Relaxed crystal structures

Sn4(C2O4)(PO4)2 (P21/c), relaxed in r2SCAN:
{"group": "P2_1/c", "cell": {"a": 4.753, "b": 5.899, "c": 22.227, "beta": 96.16}, "sites": [["Sn", "4e", 0.2309, 0.128, 0.0682], ["Sn", "4e", 0.2512, 0.6589, 0.183], ["C", "4e", 0.4382, 0.5858, 0.0213], ["P", "4e", 0.2242, 0.7322, 0.8268], ["O", "4e", 0.0904, 0.1841, 0.6627], ["O", "4e", 0.2415, 0.5928, 0.2764], ["O", "4e", 0.2663, 0.5121, 0.0558], ["O", "4e", 0.348, 0.5018, 0.8109], ["O", "4e", 0.3648, 0.6692, 0.3867], ["O", "4e", 0.4828, 0.2132, 0.982]]}

LiBa4CuO4(CO3)2 (I-42m), relaxed in r2SCAN:
{"group": "I-42m", "cell": {"a": 5.761, "c": 15.256}, "sites": [["Li", "2a", 0, 0, 0], ["Ba", "8h", 0, 0.5, 0.1178], ["Cu", "2b", 0, 0, 0.5], ["C", "4e", 0, 0, 0.2262], ["O", "4e", 0, 0, 0.1409], ["O", "8i", 0.1381, 0.1381, 0.2666], ["O", "8i", 0.2269, 0.2269, 0.5015]]}

LiCuCO3 (Ibca), relaxed in r2SCAN:
{"group": "Ibca", "cell": {"a": 5.44, "b": 5.627, "c": 16.625}, "sites": [["Li", "8c", 0.2456, 0, 0.25], ["Cu", "8d", 0.25, 0.1363, 0], ["C", "8e", 0, 0.25, 0.1422], ["O", "8e", 0, 0.25, 0.2207], ["O", "16f", 0.1674, 0.1289, 0.1075]]}

KAgCO3 (Ibca), relaxed in r2SCAN:
{"group": "Ibca", "cell": {"a": 5.686, "b": 5.882, "c": 20.579}, "sites": [["K", "8e", 0, 0.25, 0.1807], ["Ag", "8d", 0.25, 0.1351, 0], ["C", "8e", 0, 0.25, 0.3727], ["O", "8e", 0, 0.25, 0.3108], ["O", "16f", 0.1431, 0.115, 0.9028]]}

K2CO3 (P63/mmc), relaxed in r2SCAN:
{"group": "P6_3/mmc", "cell": {"a": 5.741, "c": 6.829}, "sites": [["K", "2a", 0, 0, 0], ["K", "2c", "1/3", "2/3", 0.25], ["C", "2d", "1/3", "2/3", 0.75], ["O", "6h", 0.7965, 0.593, 0.25]]}

BaCa(CO3)2 (P21/m), relaxed in r2SCAN:
{"group": "P2_1/m", "cell": {"a": 6.541, "b": 5.249, "c": 8.094, "beta": 106.21}, "sites": [["Ba", "2e", 0.2102, 0.25, 0.3518], ["Ca", "2e", 0.3038, 0.25, 0.8767], ["C", "2e", 0.7478, 0.25, 0.399], ["C", "2e", 0.7531, 0.25, 0.8854], ["O", "2e", 0.64, 0.25, 0.5085], ["O", "2e", 0.9374, 0.25, 0.8638], ["O", "4f", 0.1923, 0.5382, 0.6538], ["O", "4f", 0.3475, 0.5394, 0.1064]]}

SrCa(CO3)2 (Pmc21), relaxed in r2SCAN:
{"group": "Pmc2_1", "cell": {"a": 5.246, "b": 6.393, "c": 7.343}, "sites": [["Sr", "2a", 0, 0.1115, 0], ["Ca", "2b", 0.5, 0.4823, 0.2947], ["C", "2a", 0, 0.4139, 0.5835], ["C", "2b", 0.5, 0.0383, 0.3222], ["O", "2a", 0, 0.2436, 0.6702], ["O", "2b", 0.5, 0.1504, 0.881], ["O", "4c", 0.211, 0.4923, 0.041], ["O", "4c", 0.2884, 0.1372, 0.2967]]}

KHo(CO3)2 (C2/c), relaxed in r2SCAN:
{"group": "C2/c", "cell": {"a": 8.352, "b": 9.504, "c": 6.882, "beta": 110.04}, "sites": [["K", "4e", 0, 0.1221, 0.25], ["Ho", "4e", 0, 0.5928, 0.25], ["C", "8f", 0.2304, 0.3747, 0.2533], ["O", "8f", 0.0835, 0.3824, 0.1033], ["O", "8f", 0.1742, 0.2315, 0.7264], ["O", "8f", 0.2329, 0.0221, 0.6193]]}

CaMg3(CO3)4 (R32), relaxed in r2SCAN:
{"group": "R32", "cell": {"a": 9.507, "c": 7.773}, "sites": [["Ca", "3a", 0, 0, 0], ["Mg", "9d", 0.5438, 0, 0], ["C", "3b", 0, 0, 0.5], ["C", "9e", 0.4553, 0, 0.5], ["O", "9e", 0.5909, 0, 0.5], ["O", "9e", 0.8649, 0, 0.5], ["O", "18f", 0.0106, 0.2088, 0.1826]]}

NaLa(CO3)2 (Pmc21), relaxed in r2SCAN:
{"group": "Pmc2_1", "cell": {"a": 5.171, "b": 6.439, "c": 7.188}, "sites": [["Na", "2a", 0, 0.0231, 0], ["La", "2b", 0.5, 0.365, 0.2986], ["C", "2a", 0, 0.4675, 0.969], ["C", "2b", 0.5, 0.0863, 0.7161], ["O", "2a", 0, 0.3557, 0.3866], ["O", "2b", 0.5, 0.2673, 0.6385], ["O", "4c", 0.2174, 0.3788, 0.0049], ["O", "4c", 0.288, 0.0081, 0.2527]]}

Li2C2O4 (P21/c), relaxed in r2SCAN:
{"group": "P2_1/c", "cell": {"a": 3.327, "b": 5.145, "c": 9.304, "beta": 104.84}, "sites": [["Li", "4e", 0.1396, 0.0226, 0.2097], ["C", "4e", 0.4037, 0.1343, 0.5096], ["O", "4e", 0.1514, 0.2252, 0.3976], ["O", "4e", 0.5126, 0.2354, 0.6368]]}

Li2CO3 (C2/c), relaxed in r2SCAN:
{"group": "C2/c", "cell": {"a": 8.313, "b": 4.971, "c": 6.127, "beta": 114.11}, "sites": [["Li", "8f", 0.1971, 0.4477, 0.8368], ["C", "4e", 0, 0.0659, 0.25], ["O", "4e", 0, 0.3219, 0.25], ["O", "8f", 0.1467, 0.9352, 0.3135]]}

CsAgCO3 (Ibca), relaxed in r2SCAN:
{"group": "Ibca", "cell": {"a": 6.213, "b": 6.292, "c": 21.607}, "sites": [["Cs", "8e", 0, 0.25, 0.1787], ["Ag", "8d", 0.25, 0.1467, 0], ["C", "8e", 0, 0.25, 0.3814], ["O", "8e", 0, 0.25, 0.3225], ["O", "16f", 0.1304, 0.1231, 0.9102]]}
